Relaxed structures from a DFT study of a free-standing (-101) film of 8 cation layers cut from monoclinic (P21/c) ZrO2; in-plane lattice relaxed, with areas as cut, bare

They can include metastable forms, forms that only their symmetry keeps from distorting, and reference structures, such as a clean host or a free molecule. Many lattices were held, and may come from another functional. Learned potentials proposed many of the starting structures, and made any amorphous part.

A film (32 O and 16 Zr atoms), relaxed in r2SCAN+rVV10 with the lattice free:
48
Lattice="5.3312 0.0003 0 0.0003 6.6707 0 0 0 29.2" pbc="T T F"
O 2.709 4.536 6.992
O 1.38 0.909 7.67
O 3.889 1.223 7.947
Zr 2.476 2.787 7.965
Zr 2.691 6.154 8.139
O 0.57 3.066 8.71
Zr 0.106 1.039 9.405
O 3.181 3.64 9.558
O 1.2 5.768 9.553
O 4.014 6.109 9.794
Zr 5.11 4.248 10.145
O 1.987 1.261 10.532
O 4.754 2.198 10.946
Zr 2.428 6.012 11.457
O 1.357 4.081 11.57
Zr 2.889 2.57 11.842
O 3.936 4.542 11.925
O 0.734 6.271 12.594
O 3.377 0.601 12.7
Zr 0.208 4.277 13.419
O 1.297 2.35 13.468
O 4.047 2.792 13.777
Zr 5.121 0.891 13.881
O 1.926 4.55 14.55
O 4.593 5.583 14.655
Zr 2.457 2.571 15.323
O 1.382 0.67 15.427
O 3.963 1.113 15.737
Zr 2.875 5.855 15.785
O 0.713 2.861 16.504
O 3.403 3.861 16.609
O 1.274 5.592 17.279
Zr 0.227 0.893 17.363
O 4.025 6.053 17.632
Zr 5.097 4.123 17.746
O 2.093 1.268 18.258
O 4.657 2.205 18.673
Zr 2.449 5.89 19.059
O 1.353 4.027 19.41
O 0.517 6.499 19.639
O 3.87 4.368 19.651
Zr 2.777 2.426 19.798
O 3.241 0.399 20.493
Zr 0.031 3.98 21.063
Zr 5.148 0.678 21.237
O 1.229 2.241 21.256
O 4.051 2.555 21.535
O 0.056 5.6 22.208
